Relaxed structures from a DFT study of these cases:
- an O vacancy with added 2 H near the interface of amorphous SiO2 on amorphous InGaZnO4 (model 2)
- an O vacancy near the interface of amorphous SiO2 on amorphous InGaZnO4 (model 2)

They can include metastable forms and reference structures, such as a clean host or a free molecule. Learned potentials proposed many of the starting structures, and made any amorphous part.

A periodic cell (Ga20H2In20O149Si35Zn20), relaxed in r2SCAN:
246
Lattice="11 0 0 0 11 0 0 0 26.7144" pbc="T T T"
O 3.399 9.011 0.043
O 6.931 1.586 0.128
In 10.925 9.077 0.119
Zn 9.009 1.252 0.294
O 7.388 4.124 0.462
In 8.548 6.042 0.528
O 6.822 9.509 0.551
O 6.629 6.888 0.716
Zn 5.872 0.181 0.823
Zn 10.753 3.538 0.873
Ga 2.509 10.539 1.044
O 9.674 10.582 0.964
Zn 2.561 7.535 1.212
O 9.601 7.815 1.298
O 4.227 0.009 1.678
O 3.877 6.246 1.666
O 9.47 2.412 1.846
O 1.394 9.197 1.755
Zn 2.399 2.528 1.896
O 1.603 0.843 2.125
O 1.066 4.048 2.182
In 8.311 9.332 2.276
O 9.148 5.342 2.363
Zn 10.539 0.746 2.51
In 5.617 6.686 2.636
In 7.904 3.478 2.736
Zn 10.589 6.763 2.669
O 3.685 3.409 2.898
O 1.446 6.894 2.946
In 2.79 5.253 3.217
O 6.606 2.009 3.377
O 7.412 7.657 3.422
Ga 4.577 10.278 3.385
O 8.951 10.854 3.547
Ga 1.664 8.634 3.644
O 3.557 8.764 3.643
O 6.404 10.205 3.611
O 6.703 5.085 3.679
Zn 4.831 2.416 4.045
In 0.059 3.658 3.992
Ga 8.394 6.02 4.065
Zn 1.916 0.827 4.314
O 0.17 1.646 4.26
O 3.873 0.629 4.43
O 4.393 6.251 4.439
Ga 7.36 0.692 4.46
O 9.108 4.103 4.553
O 9.963 6.857 4.601
O 0.929 10.035 4.617
O 1.587 4.684 5.141
Zn 6.883 8.7 5.097
Zn 10.078 0.096 5.187
Ga 5.689 5.14 5.381
Ga 3.716 7.719 5.478
O 1.811 7.8 5.549
O 4.566 3.615 5.639
O 8.645 1.359 5.681
O 5.045 9.017 5.922
O 6.707 6.731 6.087
O 8.306 9.576 6.086
O 6.184 0.945 6.192
Ga 2.773 3.609 6.179
In 0.242 6.351 6.214
O 2.372 1.777 6.278
In 4.292 0.087 6.482
In 9.028 3.245 6.525
O 7.004 4.232 6.464
Ga 1.097 9.471 6.471
O 10.994 10.956 6.948
O 4.032 6.656 7.041
O 9.543 5.305 7.246
O 2.711 9.873 7.245
Zn 7.854 0.382 7.3
Zn 6.123 2.669 7.28
Ga 0.905 1.465 7.434
Ga 7.72 5.789 7.366
O 10.921 3.014 7.458
Zn 5.614 7.769 7.468
O 10.875 8.307 7.459
Ga 9.048 8.826 7.562
O 2.812 4.098 7.938
O 8.021 2.252 8.171
O 1.104 6.097 8.234
Ga 3.008 5.944 8.375
O 8.174 7.424 8.39
O 4.445 0.622 8.561
Zn 0.071 4.482 8.741
O 8.392 10.126 8.772
Zn 3.359 2.482 8.888
O 5.412 3.044 9.036
O 5.439 8.741 9.038
O 1.688 1.398 9.102
O 7.194 5.24 9.113
Ga 0.688 7.809 9.247
In 3.565 9.715 9.153
O 2.612 7.752 9.559
Ga 8.611 2.696 9.837
O 4.173 5.726 9.836
Ga 8.741 6.153 9.824
Ga 5.66 4.624 9.949
O 0.538 9.569 10.024
Zn 9.87 10.557 9.983
O 9.967 1.492 10.177
O 9.5 4.368 10.195
O 10.35 7.058 10.254
In 7.08 8.918 10.258
In 5.274 1.305 10.436
Ga 0.702 1.984 10.514
O 1.055 3.809 10.816
O 3.684 2.609 10.875
O 3.526 10.607 11.041
O 7.369 2.145 11.119
Ga 3.706 7.085 11.12
O 7.905 7.099 11.198
O 6.129 10.583 11.31
O 8.778 9.719 11.499
Ga 2.755 3.919 11.651
In 1.601 10.12 11.724
O 5.886 4.715 11.793
Zn 10.596 4.668 11.918
O 5.316 7.831 11.858
O 0.91 1.089 12.092
O 2.965 5.699 12.229
In 9.676 7.928 12.247
O 2.732 8.282 12.286
In 7.7 0.389 12.374
Zn 6.912 3.359 12.688
In 4.447 9.635 12.706
In 6.695 6.395 12.769
O 10.79 6.283 12.883
Zn 1.466 7.072 13.156
O 0.335 9.048 13.303
O 2.606 3.436 13.437
O 6.215 1.771 13.467
O 10.354 3.408 13.578
O 8.073 4.685 13.582
O 8.171 7.543 13.845
O 2.452 10.531 13.788
O 8.922 0.594 13.919
In 0.997 2.079 13.875
In 3.467 5.124 14.235
O 5.538 10.428 14.228
O 5.293 6.242 14.44
Si 1.166 9.866 14.468
Si 9.203 4.027 14.563
Si 5.619 0.95 14.736
O 0.182 0.066 14.989
O 2.184 6.535 15.102
O 4.202 1.597 15.223
Si 9.558 10.873 15.17
O 8.387 2.93 15.442
Si 8.188 8.037 15.378
O 9.113 9.349 15.409
O 4.041 8.284 15.63
O 1.647 2.454 15.74
O 9.913 4.939 15.736
Si 5.309 7.283 15.714
O 6.625 8.177 15.821
O 1.459 8.956 15.769
O 6.615 1.067 16.026
Si 3.181 2.447 16.11
Si 2.539 7.805 16.055
O 3.826 4.048 16.16
O 9.202 0.649 16.535
Si 8.017 1.735 16.453
O 8.777 7.086 16.535
O 5.056 6.295 16.988
Si 9.476 5.749 17.062
Si 4.736 4.761 17.352
O 6.094 3.936 17.451
O 3.212 1.986 17.655
O 2.559 7.578 17.651
O 7.978 2.29 17.971
O 8.455 4.923 18.021
O 10.681 6.183 18.07
Si 7.426 3.736 18.349
O 0.785 0.793 18.367
Si 2.05 1.793 18.743
O 3.949 4.695 18.747
O 1.41 3.197 19.244
Si 2.607 7.94 19.217
O 9.911 9.754 19.174
Si 10.886 0.043 19.495
Si 10.897 6.557 19.632
O 3.051 9.452 19.583
O 1.153 7.557 19.805
O 2.907 1.113 19.941
O 7.057 3.688 19.913
O 3.683 7.012 19.97
Si 3.879 5.441 20.182
O 9.912 1.086 20.294
O 9.658 7.387 20.298
O 0.137 5.177 20.469
Si 9.279 8.947 20.475
Si 1.268 4.021 20.627
O 0.972 10.539 20.609
Si 2.575 10.663 20.559
O 7.675 9.005 20.848
O 2.677 4.74 20.999
O 5.271 5.339 20.978
Si 6.499 4.348 21.243
Si 9.413 0.48 21.717
O 0.918 2.971 21.806
O 9.809 9.87 21.75
O 7.793 0.468 21.857
O 7.734 5.222 21.863
O 3.182 10.697 22.038
Si 7.207 9.959 22.111
O 5.61 9.931 22.192
O 5.975 3.225 22.267
O 10.085 1.32 22.895
Si 4.445 10.684 23.025
Si 0.289 2.361 23.148
Si 7.887 6.149 23.152
O 8.972 7.326 23.176
O 5.051 1.115 23.517
O 7.748 9.535 23.596
Si 5.397 2.683 23.66
H 6.569 6.466 23.697
O 10.601 3.582 23.949
O 1.372 1.65 24.101
O 4.025 3.4 24.179
O 8.691 5.117 24.278
O 0.588 5.963 24.309
Si 8.83 8.553 24.301
O 3.954 9.91 24.335
H 8.214 4.264 24.428
O 2.933 7.428 24.617
O 6.581 3.094 24.748
Si 10.431 4.931 24.74
O 10.183 9.1 24.88
Si 1.85 6.42 25.305
Si 3.866 8.61 25.284
O 5.404 8.069 25.369
O 7.991 7.796 25.529
Si 1.237 1.457 25.726
Si 3.49 3.641 25.703
O 2.649 5.029 25.714
O 1.54 10.944 26.181
O 10.824 2.027 26.255
O 2.465 2.478 26.295
O 10.155 4.932 26.309
Si 6.424 3.094 26.412
Si 6.624 8.146 26.408
O 1.168 7.168 26.547
O 4.827 3.442 26.631

A periodic cell (Ga20H2In20O149Si35Zn20, charge +1, net moment 1 μB), relaxed in r2SCAN:
246
Lattice="11 0 0 0 11 0 0 0 26.7144" pbc="T T T"
O 3.487 9.057 0.137
In 10.979 9.067 0.1
O 6.961 1.536 0.189
Zn 9.012 1.189 0.277
In 8.542 5.979 0.366
O 7.235 4.059 0.618
Zn 10.722 3.523 0.671
O 6.673 6.957 0.761
O 6.829 9.553 0.759
Zn 5.879 0.221 0.972
O 9.711 10.547 1.013
Ga 2.529 10.531 1.113
Zn 2.631 7.56 1.239
O 9.645 7.783 1.276
O 3.924 6.238 1.685
O 4.223 0.043 1.783
O 9.512 2.424 1.821
Zn 2.354 2.546 1.77
O 1.411 9.185 1.814
O 1.02 4.063 2.051
O 1.615 0.848 2.168
O 9.139 5.331 2.25
In 8.396 9.278 2.286
Zn 10.552 0.733 2.484
Zn 10.654 6.672 2.521
In 5.678 6.65 2.617
In 7.879 3.448 2.654
O 3.557 3.346 2.959
O 1.473 6.862 2.95
In 2.804 5.243 3.198
O 6.588 2 3.383
O 7.447 7.645 3.445
Ga 4.568 10.265 3.458
O 8.932 10.835 3.554
O 6.734 5.076 3.672
Ga 1.643 8.612 3.658
O 3.541 8.753 3.683
O 6.384 10.19 3.694
In 0.03 3.622 3.828
Zn 4.805 2.401 4.042
Ga 8.45 5.988 3.961
Zn 1.91 0.844 4.303
O 0.147 1.645 4.253
O 4.414 6.252 4.416
O 3.863 0.622 4.489
Ga 7.348 0.679 4.466
O 9.126 4.081 4.474
O 10.02 6.799 4.505
O 0.919 10.027 4.626
O 1.522 4.655 5.08
Zn 6.885 8.687 5.114
Zn 10.071 0.095 5.174
Ga 5.694 5.141 5.363
Ga 3.712 7.715 5.46
O 1.793 7.781 5.548
O 4.537 3.642 5.607
O 8.635 1.36 5.67
O 5.034 9.012 5.935
Ga 2.736 3.621 6.14
O 6.665 6.732 6.098
O 8.311 9.573 6.086
O 6.183 0.95 6.213
In 0.229 6.343 6.174
O 2.333 1.801 6.258
O 7.012 4.224 6.424
In 4.306 0.068 6.509
In 9.034 3.254 6.473
Ga 1.084 9.481 6.472
O 10.978 10.967 6.94
O 4.001 6.654 7.018
O 9.534 5.316 7.141
O 2.697 9.874 7.247
Zn 7.867 0.394 7.307
Zn 6.144 2.675 7.276
Ga 7.721 5.793 7.332
Ga 0.88 1.482 7.42
O 10.898 3.031 7.449
O 10.861 8.314 7.439
Zn 5.583 7.751 7.476
Ga 9.038 8.834 7.572
O 2.782 4.114 7.9
O 8.026 2.27 8.149
O 1.071 6.095 8.193
Ga 2.977 5.958 8.356
O 8.179 7.408 8.357
O 4.422 0.626 8.566
Zn 0.083 4.471 8.756
O 8.369 10.124 8.775
Zn 3.338 2.502 8.858
O 5.389 3.061 9.002
O 5.417 8.752 9.024
O 1.673 1.416 9.08
O 7.183 5.239 9.071
Ga 0.659 7.816 9.23
In 3.539 9.718 9.162
O 2.577 7.75 9.528
Ga 8.595 2.697 9.828
O 4.161 5.748 9.802
Ga 8.714 6.162 9.81
Ga 5.646 4.64 9.919
O 0.496 9.573 10.018
Zn 9.822 10.567 10.019
O 9.959 1.501 10.153
O 9.482 4.378 10.164
O 10.325 7.06 10.229
In 7.026 8.93 10.286
In 5.26 1.339 10.427
Ga 0.692 1.982 10.504
O 3.665 2.63 10.839
O 1.03 3.819 10.779
O 3.486 10.602 11.04
O 7.343 2.148 11.101
Ga 3.691 7.082 11.112
O 7.878 7.11 11.171
O 6.085 10.613 11.285
O 8.721 9.727 11.511
Ga 2.726 3.92 11.637
O 5.888 4.731 11.75
In 1.564 10.117 11.721
O 5.3 7.862 11.831
Zn 10.568 4.672 11.911
O 0.906 1.102 12.085
O 2.963 5.691 12.213
In 9.65 7.939 12.241
O 2.704 8.268 12.258
In 7.614 0.384 12.425
Zn 6.912 3.383 12.671
In 4.392 9.637 12.728
O 10.776 6.297 12.849
In 6.678 6.408 12.757
Zn 1.454 7.064 13.164
O 0.308 9.057 13.281
O 2.567 3.43 13.409
O 6.157 1.825 13.458
O 8.069 4.733 13.526
O 10.333 3.462 13.587
O 8.971 0.698 13.836
O 8.156 7.567 13.819
O 2.446 10.492 13.773
In 0.942 2.099 13.875
In 3.445 5.098 14.235
O 5.597 10.458 14.161
O 5.261 6.241 14.386
Si 1.143 9.859 14.46
Si 9.168 4.09 14.56
Si 5.596 0.973 14.728
O 0.172 0.076 14.963
O 2.167 6.522 15.087
Si 9.534 10.956 15.119
O 4.147 1.522 15.221
Si 8.163 8.093 15.347
O 9.007 9.457 15.325
O 8.299 3.003 15.398
O 4.022 8.264 15.603
O 1.627 2.464 15.722
O 9.847 4.995 15.75
Si 5.29 7.258 15.684
O 1.429 8.935 15.745
O 6.596 8.165 15.783
O 6.596 1.113 16.008
Si 2.52 7.795 16.05
Si 3.157 2.417 16.11
O 3.865 3.993 16.107
Si 7.985 1.817 16.441
O 9.194 0.755 16.472
O 8.825 7.204 16.506
O 5.078 6.237 16.93
Si 9.389 5.815 17.074
Si 4.638 4.752 17.374
O 2.552 7.586 17.64
O 3.169 1.992 17.659
O 5.908 3.886 17.779
O 8.252 5.027 17.922
O 7.958 2.373 17.953
O 10.545 6.181 18.155
O 0.759 0.791 18.399
Si 7.381 3.779 18.444
O 3.618 4.832 18.601
Si 2.018 1.799 18.767
Si 2.575 7.954 19.213
O 1.361 3.198 19.252
O 9.885 9.796 19.263
O 3 9.476 19.548
Si 10.867 0.081 19.562
Si 10.846 6.569 19.703
O 1.124 7.548 19.783
O 2.896 1.125 19.956
O 3.647 7.045 19.994
O 7.294 3.722 20.053
Si 3.767 5.451 20.095
O 9.922 1.162 20.343
O 9.678 7.448 20.441
O 0.095 5.171 20.518
Si 1.231 4.008 20.646
Si 9.287 9.018 20.597
Si 2.562 10.669 20.565
O 5.226 5.201 20.675
O 0.962 10.568 20.659
O 2.632 4.754 20.996
O 7.689 9.081 20.957
Si 6.49 4.427 21.247
Si 9.392 0.619 21.782
O 0.969 2.905 21.8
O 9.806 10.003 21.843
O 7.769 0.579 21.888
O 7.48 5.561 21.862
O 3.19 10.644 22.032
Si 7.219 10.062 22.194
O 5.97 3.377 22.345
O 5.627 9.954 22.285
O 10.025 1.537 22.944
Si 4.425 10.714 23.047
Si 8.29 6.015 23.145
Si 0.436 2.301 23.19
O 8.877 7.493 23.25
O 4.984 1.183 23.45
O 9.458 4.995 23.518
Si 5.362 2.731 23.68
O 7.785 9.744 23.7
O 1.372 1.284 24.052
O 3.974 3.428 24.208
O 0.373 3.527 24.228
O 0.814 6.061 24.295
H 7.305 5.838 24.402
Si 8.837 8.709 24.361
O 3.933 9.992 24.399
Si 10.691 4.924 24.561
O 3.103 7.436 24.742
O 6.492 3.021 24.83
O 10.239 9.209 24.888
H 7.635 5.652 25.322
Si 1.979 6.439 25.368
O 5.508 8.243 25.427
Si 3.946 8.694 25.354
Si 1.202 1.316 25.68
Si 3.445 3.594 25.732
O 8.067 8.039 25.662
O 2.706 5.029 25.865
O 10.172 4.929 26.108
O 10.78 1.87 26.228
O 2.374 2.421 26.259
O 1.526 10.847 26.267
Si 6.361 3.016 26.461
Si 6.686 8.258 26.504
O 1.25 7.199 26.592
O 4.742 3.28 26.702

A periodic cell (Ga20H2In20O149Si35Zn20), relaxed in r2SCAN:
246
Lattice="11 0 0 0 11 0 0 0 26.7144" pbc="T T T"
In 10.934 9.047 0.053
O 3.449 9.079 0.126
O 6.945 1.53 0.188
Zn 8.991 1.19 0.258
In 8.585 5.959 0.332
Zn 10.775 3.466 0.686
O 7.171 4.044 0.666
O 6.695 6.998 0.812
O 6.68 9.551 0.923
Zn 5.833 0.263 0.981
O 9.681 10.543 0.995
Ga 2.49 10.528 1.094
Zn 2.616 7.562 1.22
O 9.658 7.796 1.304
O 3.906 6.247 1.691
O 4.171 0.074 1.792
O 9.52 2.413 1.832
Zn 2.389 2.527 1.766
O 1.388 9.183 1.813
O 1.052 4.043 2.094
O 1.582 0.855 2.158
O 9.124 5.337 2.249
In 8.381 9.261 2.269
Zn 10.527 0.716 2.471
Zn 10.655 6.662 2.511
In 7.872 3.454 2.635
In 5.68 6.645 2.602
O 3.577 3.34 2.965
O 1.465 6.856 2.968
In 2.795 5.232 3.182
O 6.589 2.001 3.389
Ga 4.545 10.276 3.447
O 7.441 7.65 3.484
Ga 1.629 8.613 3.643
O 8.916 10.816 3.554
O 6.729 5.077 3.686
O 3.525 8.764 3.702
In 0.019 3.605 3.831
O 6.344 10.197 3.761
Ga 8.443 5.999 3.946
Zn 4.811 2.398 4.057
Zn 1.894 0.835 4.281
O 0.136 1.631 4.273
O 4.407 6.252 4.419
O 3.838 0.628 4.492
Ga 7.342 0.672 4.456
O 9.121 4.074 4.478
O 10.015 6.787 4.517
O 0.905 10.019 4.629
O 1.512 4.646 5.101
Zn 6.858 8.689 5.125
Zn 10.062 0.088 5.169
Ga 5.691 5.145 5.361
Ga 3.699 7.709 5.457
O 4.539 3.641 5.628
O 1.782 7.782 5.561
O 8.617 1.342 5.674
O 5.008 9.005 5.972
Ga 2.733 3.617 6.148
O 6.644 6.728 6.131
O 8.284 9.571 6.11
O 6.157 0.96 6.233
In 0.234 6.331 6.162
O 2.337 1.797 6.285
O 7.01 4.223 6.433
In 4.283 0.069 6.507
In 9.016 3.241 6.461
Ga 1.072 9.472 6.47
O 10.963 10.957 6.946
O 3.975 6.646 7.024
O 9.533 5.304 7.168
Zn 7.839 0.382 7.302
Zn 6.122 2.68 7.274
Ga 7.715 5.786 7.343
O 2.672 9.889 7.264
Ga 0.871 1.469 7.423
O 10.874 3.008 7.453
Zn 5.554 7.739 7.491
O 10.85 8.309 7.451
Ga 9.03 8.829 7.58
O 2.773 4.104 7.913
O 8.015 2.262 8.15
O 1.06 6.091 8.198
Ga 2.964 5.944 8.363
O 8.177 7.403 8.375
O 4.412 0.618 8.577
Zn 0.025 4.485 8.713
O 8.356 10.12 8.787
Zn 3.323 2.489 8.864
O 5.381 3.058 9.011
O 1.655 1.41 9.093
O 7.177 5.234 9.086
O 5.4 8.727 9.052
Ga 0.65 7.81 9.229
In 3.53 9.713 9.164
O 2.567 7.745 9.538
Ga 8.588 2.696 9.82
O 4.154 5.744 9.811
Ga 8.708 6.161 9.82
Ga 5.638 4.635 9.928
O 0.49 9.569 10.022
Zn 9.822 10.566 10.01
O 9.945 1.499 10.176
O 9.478 4.375 10.168
O 10.322 7.056 10.242
In 7.029 8.929 10.283
In 5.256 1.333 10.426
Ga 0.679 1.989 10.513
O 3.662 2.624 10.849
O 1.029 3.816 10.806
O 3.486 10.598 11.045
O 7.339 2.152 11.099
Ga 3.686 7.083 11.114
O 7.872 7.109 11.183
O 6.088 10.61 11.29
O 8.724 9.723 11.512
Ga 2.726 3.917 11.647
In 1.56 10.121 11.718
O 5.885 4.729 11.762
Zn 10.573 4.674 11.912
O 5.292 7.854 11.852
O 0.902 1.103 12.092
O 2.961 5.692 12.219
In 9.647 7.938 12.246
O 2.697 8.271 12.26
In 7.629 0.391 12.408
Zn 6.922 3.384 12.673
In 4.388 9.637 12.733
In 6.674 6.406 12.768
O 10.769 6.297 12.86
Zn 1.45 7.064 13.159
O 0.306 9.062 13.279
O 2.574 3.433 13.422
O 6.186 1.815 13.455
O 8.071 4.724 13.546
O 10.342 3.458 13.59
O 8.961 0.661 13.848
O 8.154 7.559 13.83
O 2.446 10.498 13.776
In 0.951 2.097 13.884
In 3.443 5.107 14.243
O 5.572 10.463 14.175
O 5.266 6.239 14.406
Si 1.142 9.862 14.458
Si 9.181 4.081 14.571
Si 5.607 0.98 14.727
O 0.173 0.077 14.965
O 2.158 6.531 15.076
Si 9.537 10.929 15.129
O 4.172 1.582 15.201
O 9.04 9.42 15.343
O 8.336 2.977 15.408
Si 8.162 8.075 15.361
O 4.012 8.277 15.582
O 1.636 2.458 15.732
Si 5.283 7.276 15.689
O 1.422 8.939 15.744
O 9.864 4.99 15.755
O 6.591 8.181 15.782
O 6.608 1.102 16.008
Si 2.514 7.799 16.041
Si 3.169 2.439 16.111
O 3.821 4.038 16.136
Si 7.999 1.795 16.45
O 9.195 0.719 16.484
O 8.785 7.162 16.521
O 5.041 6.282 16.95
Si 9.424 5.804 17.092
Si 4.7 4.76 17.36
O 6.036 3.914 17.511
O 3.222 1.982 17.646
O 2.549 7.576 17.626
O 7.98 2.345 17.961
O 8.353 4.989 17.993
O 10.601 6.22 18.129
O 0.811 0.809 18.374
Si 7.389 3.766 18.399
O 3.861 4.739 18.714
Si 2.073 1.805 18.761
O 1.445 3.224 19.226
Si 2.606 7.95 19.2
O 9.928 9.805 19.207
Si 10.906 0.089 19.525
O 3.035 9.473 19.522
Si 10.881 6.578 19.696
O 1.169 7.544 19.795
O 2.945 1.12 19.944
O 3.702 7.044 19.939
O 7.078 3.701 19.963
Si 3.867 5.468 20.169
O 9.96 1.181 20.283
O 9.715 7.469 20.406
O 0.133 5.168 20.483
Si 9.314 9.034 20.546
Si 2.598 10.664 20.548
Si 1.283 4.021 20.629
O 0.998 10.571 20.621
O 5.266 5.344 20.91
O 7.714 9.102 20.886
O 2.668 4.785 20.999
Si 6.54 4.445 21.284
Si 9.405 0.64 21.717
O 7.782 0.601 21.782
O 1.013 2.892 21.755
O 7.722 5.406 21.794
O 9.833 10.03 21.774
O 3.215 10.626 22.017
Si 7.25 10.082 22.131
O 5.656 9.963 22.245
O 6.001 3.352 22.344
O 10.029 1.56 22.879
Si 4.456 10.704 23.031
Si 0.441 2.315 23.147
Si 8.115 5.933 23.288
O 8.695 7.443 23.341
O 4.997 1.175 23.442
O 7.854 9.816 23.617
Si 5.372 2.727 23.675
O 9.351 4.976 23.709
O 1.355 1.281 24.019
H 6.833 5.809 23.996
O 3.968 3.411 24.189
O 0.38 3.544 24.163
O 0.791 6.064 24.276
Si 8.794 8.716 24.36
O 3.962 9.975 24.378
Si 10.679 4.913 24.607
O 3.078 7.445 24.732
O 6.478 3.009 24.846
O 10.264 9.126 24.817
Si 1.951 6.438 25.347
H 8.078 5.937 25.447
Si 3.931 8.689 25.352
O 5.477 8.227 25.489
Si 1.174 1.31 25.646
Si 3.423 3.59 25.706
O 2.704 5.033 25.84
O 8.028 8.393 25.765
O 10.746 1.845 26.191
O 2.337 2.424 26.236
O 10.389 4.884 26.2
O 1.501 10.847 26.245
Si 6.332 3.016 26.471
O 1.243 7.205 26.584
Si 6.647 8.307 26.575
O 4.702 3.256 26.695

A periodic cell (Ga20H2In20O149Si35Zn20, charge +2), relaxed in r2SCAN:
246
Lattice="11 0 0 0 11 0 0 0 26.7144" pbc="T T T"
O 3.487 9.034 0.146
In 10.983 9.07 0.148
Zn 9.031 1.221 0.324
O 6.972 1.576 0.251
O 7.341 4.111 0.53
In 8.563 6.017 0.468
Zn 10.734 3.548 0.749
O 6.858 9.499 0.675
O 6.652 6.881 0.757
Zn 5.905 0.18 0.927
O 9.708 10.556 1.023
Ga 2.549 10.524 1.13
Zn 2.621 7.543 1.255
O 9.632 7.797 1.323
O 3.915 6.23 1.706
O 4.257 0.021 1.769
Zn 2.38 2.54 1.823
O 1.421 9.186 1.83
O 9.521 2.432 1.868
O 1.041 4.055 2.112
O 1.639 0.841 2.187
O 9.152 5.331 2.325
In 8.364 9.298 2.305
Zn 10.569 0.724 2.518
Zn 10.636 6.706 2.612
In 7.891 3.458 2.685
In 5.662 6.638 2.651
O 3.606 3.363 2.962
O 1.469 6.865 2.974
In 2.797 5.236 3.228
O 6.609 2.011 3.411
O 7.432 7.636 3.446
Ga 4.591 10.26 3.457
O 8.952 10.834 3.57
O 6.732 5.064 3.691
Ga 1.668 8.61 3.681
O 3.565 8.747 3.69
O 6.415 10.189 3.666
In 0.033 3.611 3.884
Ga 8.433 5.983 4.031
Zn 4.821 2.397 4.063
Zn 1.926 0.829 4.335
O 0.163 1.629 4.275
O 4.414 6.238 4.442
O 3.886 0.612 4.492
Ga 7.365 0.682 4.484
O 9.128 4.077 4.522
O 9.998 6.813 4.565
O 0.936 10.017 4.647
O 1.531 4.647 5.11
Zn 6.899 8.681 5.125
Zn 10.082 0.076 5.202
Ga 5.691 5.125 5.394
Ga 3.725 7.705 5.488
O 4.541 3.625 5.634
O 1.809 7.768 5.568
O 8.652 1.346 5.695
O 5.057 9 5.94
O 6.696 6.715 6.097
O 8.328 9.558 6.096
O 6.197 0.932 6.219
Ga 2.743 3.604 6.167
In 0.234 6.336 6.213
O 2.346 1.781 6.273
In 4.318 0.056 6.52
In 9.039 3.239 6.512
O 7.011 4.21 6.452
Ga 1.097 9.464 6.494
O 4.03 6.636 7.039
O 10.992 10.947 6.963
O 9.541 5.299 7.181
Zn 7.877 0.377 7.325
Zn 6.148 2.655 7.298
O 2.719 9.849 7.254
Ga 0.892 1.464 7.439
Ga 7.726 5.774 7.358
O 10.914 3.014 7.466
Zn 5.612 7.741 7.487
O 10.871 8.295 7.459
Ga 9.046 8.814 7.586
O 2.787 4.097 7.924
O 8.029 2.251 8.172
O 1.085 6.08 8.217
Ga 2.993 5.943 8.373
O 8.178 7.395 8.38
O 4.434 0.604 8.578
Zn 0.102 4.449 8.78
O 8.38 10.106 8.788
Zn 3.346 2.486 8.884
O 5.392 3.037 9.025
O 5.431 8.735 9.038
O 1.685 1.395 9.099
O 7.186 5.222 9.097
In 3.551 9.697 9.173
Ga 0.67 7.796 9.253
O 2.59 7.732 9.546
Ga 8.602 2.678 9.85
O 4.163 5.723 9.825
Ga 8.722 6.14 9.83
Ga 5.649 4.617 9.939
O 0.512 9.552 10.036
Zn 9.839 10.543 10.026
O 9.962 1.478 10.175
O 9.49 4.356 10.183
O 10.334 7.039 10.251
In 7.042 8.905 10.297
In 5.261 1.305 10.445
Ga 0.697 1.956 10.52
O 1.038 3.794 10.797
O 3.672 2.603 10.867
O 7.345 2.126 11.117
Ga 3.694 7.059 11.128
O 3.496 10.583 11.052
O 7.884 7.084 11.196
O 6.097 10.583 11.311
O 8.738 9.702 11.523
Ga 2.733 3.896 11.658
In 1.575 10.094 11.741
O 5.871 4.707 11.775
O 5.304 7.831 11.848
Zn 10.577 4.65 11.92
O 0.909 1.074 12.101
O 2.957 5.671 12.231
In 9.653 7.911 12.26
O 2.711 8.248 12.278
In 7.645 0.369 12.418
Zn 6.88 3.346 12.686
In 4.41 9.617 12.728
In 6.671 6.381 12.773
O 10.772 6.266 12.877
Zn 1.45 7.046 13.168
O 0.314 9.023 13.31
O 2.567 3.411 13.435
O 6.166 1.77 13.475
O 8.047 4.689 13.545
O 10.325 3.415 13.585
O 8.149 7.531 13.846
O 2.446 10.471 13.796
O 8.958 0.659 13.873
In 0.948 2.069 13.887
In 3.437 5.087 14.249
O 5.563 10.411 14.21
O 5.25 6.232 14.422
Si 1.146 9.834 14.482
Si 9.156 4.033 14.55
Si 5.592 0.931 14.747
O 0.171 0.048 14.987
O 2.161 6.505 15.115
Si 9.537 10.915 15.145
O 4.155 1.52 15.24
O 8.303 2.957 15.42
Si 8.159 8.062 15.367
O 9.021 9.412 15.36
O 1.616 2.429 15.745
O 9.84 4.947 15.739
Si 5.286 7.239 15.723
O 4.016 8.242 15.687
O 6.599 8.136 15.827
O 1.428 8.923 15.784
O 6.591 1.069 16.032
Si 3.148 2.396 16.122
O 3.832 3.983 16.142
Si 2.506 7.77 16.081
O 9.192 0.703 16.506
Si 7.984 1.766 16.453
O 8.825 7.167 16.532
Si 9.371 5.758 17.045
O 5.079 6.216 16.975
Si 4.638 4.725 17.39
O 3.163 1.956 17.674
O 5.915 3.846 17.746
O 2.49 7.534 17.683
O 7.963 2.331 17.968
O 8.264 4.993 17.951
O 10.555 6.11 18.131
O 0.746 0.752 18.436
Si 7.371 3.735 18.432
O 3.662 4.796 18.66
Si 2.021 1.759 18.78
Si 2.518 7.941 19.238
O 1.364 3.156 19.284
O 9.909 9.708 19.328
Si 10.87 0.047 19.604
Si 10.914 6.463 19.64
O 2.965 9.45 19.578
O 1.008 7.611 19.793
O 2.889 1.093 19.981
O 7.258 3.704 20.041
Si 3.789 5.426 20.145
O 3.514 7.002 20.07
O 9.881 1.087 20.381
O 9.578 7.332 20.433
O 0.156 5.146 20.533
Si 2.555 10.647 20.605
Si 1.281 3.943 20.688
O 5.273 5.301 20.718
Si 9.259 9.049 20.664
O 0.952 10.548 20.712
H 8.861 6.764 20.817
O 2.688 4.661 21.047
O 7.683 9.015 21.027
Si 6.535 4.473 21.243
Si 9.388 0.584 21.848
O 0.941 2.881 21.844
O 7.645 5.577 21.765
O 9.813 9.953 21.912
O 7.771 0.507 21.962
O 3.181 10.61 22.068
O 5.611 9.915 22.325
Si 7.197 10.006 22.286
O 6.017 3.465 22.378
O 10.023 1.501 22.993
Si 4.423 10.723 23.073
O 8.848 7.436 23.209
Si 0.407 2.315 23.254
Si 8.093 5.999 23.274
O 4.993 1.21 23.373
Si 5.383 2.748 23.676
O 9.23 4.986 23.77
O 7.761 9.653 23.776
O 1.382 1.343 24.107
H 6.908 5.964 24.138
O 4 3.436 24.219
O 0.253 3.562 24.242
O 0.713 6.069 24.337
Si 8.829 8.588 24.386
O 3.968 10.027 24.449
Si 10.581 4.946 24.647
O 3.027 7.479 24.712
O 6.519 2.963 24.825
O 10.205 9.109 24.939
Si 1.929 6.457 25.362
O 5.476 8.174 25.412
Si 3.926 8.686 25.358
O 8.046 7.806 25.641
Si 1.239 1.354 25.742
Si 3.479 3.637 25.746
O 2.697 5.056 25.827
O 10.126 4.97 26.215
O 10.821 1.913 26.291
O 2.426 2.453 26.292
O 1.549 10.867 26.286
Si 6.405 3.051 26.454
Si 6.662 8.166 26.481
O 1.232 7.203 26.612
O 4.796 3.375 26.701
